Relaxed structures from a DFT study of the etch step (*N)SiF3 + H(g) → *N• + SiHF3(g) (H• breaking the last Si-N back bond, from the Si side; once the site has reacted with 2 HF) on amorphous Si3N4 with 4.3 F and 4.3 NH per nm²

They can include metastable forms, forms that only their symmetry keeps from distorting, and reference structures, such as a clean host or a free molecule. Many lattices were held, and may come from another functional. Learned potentials proposed many of the starting structures, and made any amorphous part.

A slab (7 F, 21 H, 41 N and 31 Si atoms, net moment 1 μB), relaxed in r2SCAN+rVV10 with the first 39 atoms held:
100
Lattice="10.7284 0 0 0.5929 10.8538 0 0 0 25" pbc="T T F"
H 2.188 4.547 6
H 5.754 2.33 6.18
H 10.494 4.261 6.169
H 3.997 7.335 6.398
H 6.981 8.052 6.418
H 3.483 2.948 6.589
H 6.258 10.457 6.727
H 5.228 4.859 6.786
Si 1.007 4.577 6.898
H 1.956 8.568 7.009
H 10.335 1.802 7.179
N 3.734 6.919 7.282
Si 5.192 1.868 7.478
N 3.711 2.662 7.536
N 8.811 6.255 7.483
H 2.967 10.382 7.474
N 5.474 0.144 7.553
H 8.732 0.884 7.606
H 11.187 8.916 7.608
N 0.959 6.191 7.706
Si 7.428 7.49 7.714
N 8.138 0.096 7.828
Si 4.791 5.75 7.882
Si 2.231 7.385 7.867
N 10.335 8.554 8.019
N 1.193 3.546 8.275
Si 10.277 6.88 8.401
N 3.258 10.443 8.433
Si 10.619 2.415 8.501
N 6.178 6.616 8.522
Si 6.697 0.455 8.707
N 6.376 2.136 8.839
Si 2.889 3.427 8.774
Si 9.291 9.658 8.783
Si 8.696 4.95 8.914
N 7.897 8.588 8.904
N 9.094 3.269 8.985
N 3.942 4.813 9.137
N 2.371 7.853 9.543
Si 2.253 0.797 9.645
N 0.534 1.149 9.6
Si 3.481 9.264 9.646
Si 7.465 3.05 9.807
N 9.786 5.976 9.787
N 7.272 4.751 9.864
N 3.064 2.274 10.008
N 4.988 8.641 10.021
Si 6.654 8.921 10.041
Si 6.438 6.2 10.204
N 9.69 10.419 10.32
N 7.131 10.534 10.349
Si 3.933 5.071 10.827
Si 10.513 0.28 10.94
N 3.416 10.563 10.853
Si 1.964 7.044 11.09
N 7.083 7.58 11.072
N 5.033 6.263 11.225
N 2.292 5.319 11.269
N 7.684 2.528 11.423
Si 10.027 5.795 11.45
Si 8.457 10.327 11.535
Si 3.661 2.453 11.624
N 4.695 3.777 11.594
Si 4.698 7.891 11.602
N 11.105 7.112 11.706
N 10.47 4.137 11.788
N 1.015 9.804 11.816
N 3.05 7.935 12.119
N 4.758 1.26 12.173
N 10.131 1.391 12.189
Si 9.296 2.863 12.201
Si 4.49 10.656 12.22
Si 1.397 4.227 12.331
N 8.984 8.874 12.429
Si 6.436 1.762 12.488
H 5.022 4.071 12.511
N 8.728 6.041 12.542
Si 7.944 7.526 12.524
Si 10.675 8.594 12.505
N 2.263 2.768 12.572
N 5.374 9.195 12.552
N 7.32 0.374 12.873
Si 2.217 9.246 12.959
H 10.488 1.105 13.094
H 8.703 5.448 13.362
H 2.208 2.402 13.522
H 5.683 9.104 13.515
N 3.389 10.378 13.551
F 6.267 2.757 13.718
F 8.914 3.181 13.719
F 1.317 4.921 13.772
F 7.046 7.558 13.846
H 8.023 10.841 13.799
N 0.918 8.678 13.942
H 1.014 7.954 14.642
F 4.71 0.049 14.978
F 2.119 1.206 15.106
Si 3.735 10.817 15.441
F 3.209 9.321 15.766
H 3.367 0.381 16.839

A slab (7 F, 21 H, 41 N and 31 Si atoms, net moment 1 μB), relaxed in r2SCAN+rVV10 with the first 39 atoms held:
100
Lattice="10.7284 0 0 0.5929 10.8538 0 0 0 25" pbc="T T F"
H 2.188 4.547 6
H 5.754 2.33 6.18
H 10.494 4.261 6.169
H 3.997 7.335 6.398
H 6.981 8.052 6.418
H 3.483 2.948 6.589
H 6.258 10.457 6.727
H 5.228 4.859 6.786
Si 1.007 4.577 6.898
H 1.956 8.568 7.009
H 10.335 1.802 7.179
N 3.734 6.919 7.282
Si 5.192 1.868 7.478
N 3.711 2.662 7.536
N 8.811 6.255 7.483
H 2.967 10.382 7.474
N 5.474 0.144 7.553
H 8.732 0.884 7.606
H 11.187 8.916 7.608
N 0.959 6.191 7.706
Si 7.428 7.49 7.714
N 8.138 0.096 7.828
Si 4.791 5.75 7.882
Si 2.231 7.385 7.867
N 10.335 8.554 8.019
N 1.193 3.546 8.275
Si 10.277 6.88 8.401
N 3.258 10.443 8.433
Si 10.619 2.415 8.501
N 6.178 6.616 8.522
Si 6.697 0.455 8.707
N 6.376 2.136 8.839
Si 2.889 3.427 8.774
Si 9.291 9.658 8.783
Si 8.696 4.95 8.914
N 7.897 8.588 8.904
N 9.094 3.269 8.985
N 3.942 4.813 9.137
N 2.371 7.853 9.543
Si 2.253 0.796 9.644
N 0.534 1.152 9.602
Si 3.483 9.266 9.648
Si 7.462 3.052 9.806
N 9.789 5.973 9.786
N 7.273 4.752 9.865
N 3.063 2.276 10.011
N 4.989 8.642 10.025
Si 6.655 8.919 10.045
Si 6.438 6.202 10.205
N 9.701 10.41 10.321
N 7.138 10.534 10.348
Si 3.939 5.07 10.828
N 3.415 10.567 10.848
Si 10.518 0.282 10.944
Si 1.969 7.047 11.093
N 7.095 7.573 11.066
N 5.034 6.266 11.231
N 2.297 5.318 11.273
N 7.675 2.534 11.428
Si 10.029 5.797 11.445
Si 8.465 10.318 11.528
Si 3.673 2.441 11.621
N 4.703 3.77 11.591
Si 4.698 7.9 11.61
N 11.107 7.111 11.704
N 10.472 4.138 11.786
N 1.006 9.818 11.852
N 3.048 7.936 12.128
N 4.753 1.243 12.191
N 10.142 1.406 12.182
Si 9.294 2.867 12.197
Si 1.4 4.22 12.32
Si 4.454 10.639 12.254
N 8.985 8.869 12.438
Si 6.436 1.744 12.481
H 5.037 4.066 12.505
N 8.732 6.037 12.541
Si 7.943 7.522 12.52
Si 10.68 8.589 12.512
N 2.269 2.76 12.569
N 5.385 9.196 12.556
N 7.361 0.385 12.87
Si 2.225 9.26 12.98
H 10.373 1.053 13.103
H 8.71 5.443 13.36
H 2.304 2.483 13.546
H 5.632 9.075 13.533
N 3.359 10.408 13.58
F 6.265 2.712 13.745
F 8.915 3.182 13.72
F 1.326 4.893 13.778
H 7.964 10.778 13.767
F 7.052 7.541 13.852
N 0.927 8.637 13.954
H 1.032 7.837 14.566
F 5.291 0.075 15.113
F 3.546 1.979 15.267
Si 4.316 0.868 16.074
F 3.887 10.712 16.703
H 5.107 1.5 17.123

A slab (7 F, 21 H, 41 N and 31 Si atoms, net moment 1 μB), relaxed in r2SCAN+rVV10 with the first 39 atoms held:
100
Lattice="10.7284 0 0 0.5929 10.8538 0 0 0 25" pbc="T T F"
H 2.188 4.547 6
H 5.754 2.33 6.18
H 10.494 4.261 6.169
H 3.997 7.335 6.398
H 6.981 8.052 6.418
H 3.483 2.948 6.589
H 6.258 10.457 6.727
H 5.228 4.859 6.786
Si 1.007 4.577 6.898
H 1.956 8.568 7.009
H 10.335 1.802 7.179
N 3.734 6.919 7.282
Si 5.192 1.868 7.478
N 3.711 2.662 7.536
N 8.811 6.255 7.483
H 2.967 10.382 7.474
N 5.474 0.144 7.553
H 8.732 0.884 7.606
H 11.187 8.916 7.608
N 0.959 6.191 7.706
Si 7.428 7.49 7.714
N 8.138 0.096 7.828
Si 4.791 5.75 7.882
Si 2.231 7.385 7.867
N 10.335 8.554 8.019
N 1.193 3.546 8.275
Si 10.277 6.88 8.401
N 3.258 10.443 8.433
Si 10.619 2.415 8.501
N 6.178 6.616 8.522
Si 6.697 0.455 8.707
N 6.376 2.136 8.839
Si 2.889 3.427 8.774
Si 9.291 9.658 8.783
Si 8.696 4.95 8.914
N 7.897 8.588 8.904
N 9.094 3.269 8.985
N 3.942 4.813 9.137
N 2.371 7.853 9.543
Si 2.25 0.788 9.65
N 0.533 1.141 9.589
Si 3.491 9.257 9.637
Si 7.465 3.05 9.802
N 9.792 5.973 9.787
N 7.271 4.746 9.86
N 3.052 2.273 10.02
N 4.993 8.628 9.999
Si 6.658 8.913 10.052
Si 6.445 6.198 10.201
N 9.666 10.432 10.319
N 7.117 10.538 10.35
Si 3.942 5.078 10.827
Si 10.488 0.285 10.92
N 3.419 10.549 10.859
N 7.124 7.552 11.044
Si 1.973 7.065 11.098
N 5.039 6.27 11.231
N 2.305 5.341 11.279
N 7.682 2.534 11.424
Si 10.03 5.804 11.449
Si 8.437 10.321 11.537
Si 3.656 2.45 11.631
N 4.694 3.772 11.594
Si 4.709 7.909 11.596
N 11.111 7.117 11.714
N 10.48 4.148 11.793
N 1.001 9.809 11.782
N 3.059 7.97 12.126
N 4.738 1.257 12.221
N 10.111 1.395 12.177
Si 9.291 2.873 12.194
Si 4.498 10.622 12.225
Si 1.401 4.253 12.325
N 8.98 8.876 12.434
Si 6.434 1.762 12.486
H 5.035 4.07 12.504
N 8.738 6.041 12.547
Si 7.94 7.521 12.514
Si 10.672 8.607 12.491
N 5.455 9.202 12.482
N 2.255 2.782 12.585
N 7.304 0.37 12.875
Si 2.205 9.302 12.921
H 10.754 1.279 12.954
H 8.728 5.456 13.373
H 5.677 9.078 13.465
N 3.313 10.463 13.54
H 2.33 2.582 13.58
F 6.275 2.748 13.731
F 8.917 3.202 13.714
H 7.537 0.054 13.803
F 1.34 4.927 13.782
F 7.045 7.537 13.842
N 0.93 8.71 13.93
H 1.037 7.95 14.589
Si 3.009 0.063 15.121
F 4.562 0.021 15.411
F 2.55 1.551 15.402
F 2.88 10.004 16.174
H 3.827 1.019 18.085

A slab (4 F, 20 H, 41 N and 30 Si atoms, net moment 1 μB), relaxed in r2SCAN+rVV10 with the first 39 atoms held:
95
Lattice="10.7284 0 0 0.5929 10.8538 0 0 0 25" pbc="T T F"
H 2.188 4.547 6
H 5.754 2.33 6.18
H 10.494 4.261 6.169
H 3.997 7.335 6.398
H 6.981 8.052 6.418
H 3.483 2.948 6.589
H 6.258 10.457 6.727
H 5.228 4.859 6.786
Si 1.007 4.577 6.898
H 1.956 8.568 7.009
H 10.335 1.802 7.179
N 3.734 6.919 7.282
Si 5.192 1.868 7.478
N 3.711 2.662 7.536
N 8.811 6.255 7.483
H 2.967 10.382 7.474
N 5.474 0.144 7.553
H 8.732 0.884 7.606
H 11.187 8.916 7.608
N 0.959 6.191 7.706
Si 7.428 7.49 7.714
N 8.138 0.096 7.828
Si 4.791 5.75 7.882
Si 2.231 7.385 7.867
N 10.335 8.554 8.019
N 1.193 3.546 8.275
Si 10.277 6.88 8.401
N 3.258 10.443 8.433
Si 10.619 2.415 8.501
N 6.178 6.616 8.522
Si 6.697 0.455 8.707
N 6.376 2.136 8.839
Si 2.889 3.427 8.774
Si 9.291 9.658 8.783
Si 8.696 4.95 8.914
N 7.897 8.588 8.904
N 9.094 3.269 8.985
N 3.942 4.813 9.137
N 2.371 7.853 9.543
Si 2.26 0.802 9.641
N 0.538 1.159 9.606
Si 3.48 9.26 9.645
Si 7.465 3.051 9.803
N 9.789 5.971 9.785
N 7.269 4.749 9.86
N 3.086 2.266 10.004
N 4.99 8.65 10.027
Si 6.658 8.913 10.047
Si 6.438 6.2 10.204
N 9.689 10.427 10.319
N 7.132 10.531 10.348
Si 3.937 5.077 10.828
Si 10.511 0.293 10.936
N 3.418 10.567 10.851
Si 1.971 7.054 11.1
N 7.107 7.562 11.055
N 5.03 6.276 11.226
N 2.301 5.33 11.282
N 7.687 2.537 11.423
Si 10.027 5.795 11.445
Si 8.452 10.321 11.525
Si 3.672 2.445 11.633
N 4.689 3.781 11.603
Si 4.699 7.912 11.616
N 11.104 7.111 11.701
N 10.477 4.141 11.79
N 0.986 9.807 11.812
N 3.046 7.954 12.131
N 4.768 1.244 12.187
N 10.187 1.42 12.191
Si 9.307 2.873 12.195
Si 1.404 4.248 12.345
Si 4.473 10.636 12.254
N 8.974 8.873 12.435
Si 6.445 1.764 12.478
H 5.008 4.075 12.522
N 8.733 6.039 12.543
Si 7.935 7.519 12.517
Si 10.667 8.586 12.5
N 2.293 2.814 12.593
N 5.411 9.2 12.555
N 7.381 0.407 12.873
Si 2.205 9.291 12.949
H 10.178 0.968 13.1
H 1.927 2.132 13.248
H 8.72 5.453 13.368
H 5.582 9.05 13.545
N 3.231 10.564 13.465
F 6.271 2.747 13.723
F 8.92 3.165 13.72
F 1.285 4.975 13.772
H 7.981 10.787 13.764
F 7.051 7.532 13.853
N 0.92 8.662 13.937
H 1.034 7.874 14.561

A slab (4 F, 20 H, 41 N and 30 Si atoms, net moment 1 μB), relaxed in r2SCAN+rVV10 with the first 39 atoms held:
95
Lattice="10.7284 0 0 0.5929 10.8538 0 0 0 25" pbc="T T F"
H 2.188 4.547 6
H 5.754 2.33 6.18
H 10.494 4.26 6.169
H 3.997 7.335 6.398
H 6.981 8.052 6.418
H 3.483 2.948 6.589
H 6.258 10.457 6.727
H 5.228 4.858 6.786
Si 1.007 4.578 6.898
H 1.956 8.568 7.009
H 10.335 1.802 7.178
N 3.734 6.919 7.282
Si 5.192 1.868 7.478
N 3.711 2.662 7.536
N 8.811 6.255 7.483
H 2.967 10.382 7.474
N 5.474 0.144 7.553
H 8.732 0.884 7.606
H 11.187 8.916 7.608
N 0.959 6.191 7.706
Si 7.428 7.49 7.714
N 8.138 0.096 7.828
Si 4.791 5.75 7.882
Si 2.231 7.385 7.867
N 10.335 8.554 8.019
N 1.193 3.546 8.276
Si 10.277 6.88 8.401
N 3.258 10.443 8.433
Si 10.619 2.415 8.501
N 6.178 6.616 8.522
Si 6.696 0.455 8.708
N 6.376 2.136 8.84
Si 2.89 3.427 8.774
Si 9.291 9.658 8.783
Si 8.696 4.95 8.914
N 7.897 8.588 8.904
N 9.094 3.269 8.985
N 3.942 4.813 9.137
N 2.371 7.853 9.543
Si 2.252 0.795 9.643
N 0.532 1.147 9.599
Si 3.486 9.264 9.647
Si 7.464 3.052 9.803
N 9.791 5.97 9.786
N 7.271 4.75 9.861
N 3.057 2.277 10.012
N 4.991 8.638 10.023
Si 6.656 8.918 10.049
Si 6.441 6.203 10.204
N 9.69 10.409 10.322
N 7.135 10.534 10.354
Si 3.943 5.071 10.827
N 3.421 10.567 10.845
Si 10.506 0.278 10.936
Si 1.974 7.048 11.093
N 7.103 7.57 11.065
N 5.038 6.265 11.232
N 2.302 5.318 11.273
N 7.683 2.536 11.422
Si 10.033 5.795 11.445
Si 8.457 10.307 11.537
Si 3.672 2.439 11.619
N 4.7 3.769 11.592
Si 4.701 7.901 11.613
N 11.112 7.108 11.703
N 10.479 4.137 11.792
N 1.01 9.815 11.835
N 3.052 7.937 12.129
N 4.753 1.244 12.187
N 10.104 1.386 12.187
Si 9.29 2.868 12.194
Si 1.405 4.227 12.323
Si 4.457 10.636 12.256
N 8.995 8.864 12.439
Si 6.433 1.744 12.47
H 5.042 4.063 12.503
N 8.736 6.034 12.54
Si 7.948 7.519 12.521
Si 10.686 8.587 12.508
N 2.265 2.756 12.573
N 5.393 9.198 12.551
N 7.298 0.346 12.869
H 10.627 1.188 13.033
Si 2.226 9.267 12.968
H 8.715 5.441 13.361
H 2.297 2.472 13.548
H 5.665 9.075 13.52
N 3.315 10.462 13.548
F 6.285 2.722 13.724
F 8.919 3.19 13.718
H 7.638 0.118 13.791
F 1.342 4.897 13.782
F 7.059 7.537 13.852
N 0.934 8.639 13.946
H 1.042 7.84 14.558

A slab (4 F, 20 H, 41 N and 30 Si atoms, net moment 1 μB), relaxed in r2SCAN+rVV10 with the first 39 atoms held:
95
Lattice="10.7284 0 0 0.5929 10.8538 0 0 0 25" pbc="T T F"
H 2.188 4.547 6
H 5.754 2.33 6.18
H 10.494 4.261 6.169
H 3.997 7.335 6.398
H 6.981 8.052 6.418
H 3.483 2.948 6.589
H 6.258 10.457 6.727
H 5.228 4.859 6.786
Si 1.007 4.577 6.898
H 1.956 8.568 7.009
H 10.335 1.802 7.179
N 3.734 6.919 7.282
Si 5.192 1.868 7.478
N 3.711 2.662 7.536
N 8.811 6.255 7.483
H 2.967 10.382 7.474
N 5.474 0.144 7.553
H 8.732 0.884 7.606
H 11.187 8.916 7.608
N 0.959 6.191 7.706
Si 7.428 7.49 7.714
N 8.138 0.096 7.828
Si 4.791 5.75 7.882
Si 2.231 7.385 7.867
N 10.335 8.554 8.019
N 1.193 3.546 8.275
Si 10.277 6.88 8.401
N 3.258 10.443 8.433
Si 10.619 2.415 8.501
N 6.178 6.616 8.522
Si 6.697 0.455 8.707
N 6.376 2.136 8.839
Si 2.889 3.427 8.774
Si 9.291 9.658 8.783
Si 8.696 4.95 8.914
N 7.897 8.588 8.904
N 9.094 3.269 8.985
N 3.942 4.813 9.137
N 2.371 7.853 9.543
Si 2.254 0.797 9.644
N 0.533 1.152 9.602
Si 3.484 9.265 9.648
Si 7.463 3.052 9.804
N 9.79 5.972 9.785
N 7.272 4.751 9.863
N 3.065 2.275 10.011
N 4.99 8.642 10.026
Si 6.656 8.918 10.047
Si 6.439 6.202 10.204
N 9.697 10.41 10.321
N 7.137 10.534 10.351
Si 3.941 5.07 10.828
N 3.417 10.568 10.847
Si 10.515 0.281 10.941
Si 1.971 7.047 11.094
N 7.099 7.57 11.065
N 5.035 6.266 11.231
N 2.3 5.317 11.277
N 7.68 2.535 11.423
Si 10.03 5.794 11.445
Si 8.462 10.314 11.53
Si 3.675 2.44 11.622
N 4.704 3.769 11.59
Si 4.698 7.901 11.612
N 11.109 7.107 11.703
N 10.474 4.136 11.787
N 1.004 9.813 11.842
N 3.049 7.937 12.13
N 4.755 1.242 12.192
N 10.142 1.401 12.183
Si 9.296 2.866 12.194
Si 1.401 4.225 12.326
Si 4.453 10.638 12.257
N 8.987 8.868 12.439
Si 6.437 1.749 12.476
H 5.039 4.064 12.503
N 8.734 6.036 12.542
Si 7.944 7.52 12.52
Si 10.68 8.585 12.509
N 2.275 2.768 12.574
N 5.388 9.198 12.558
N 7.343 0.376 12.868
Si 2.222 9.265 12.973
H 10.378 1.05 13.103
H 8.712 5.443 13.361
H 2.232 2.405 13.52
H 5.627 9.065 13.536
N 3.327 10.444 13.56
F 6.275 2.728 13.728
F 8.92 3.173 13.719
F 1.317 4.903 13.781
H 8.083 10.85 13.791
F 7.055 7.537 13.853
N 0.927 8.639 13.949
H 1.033 7.842 14.565
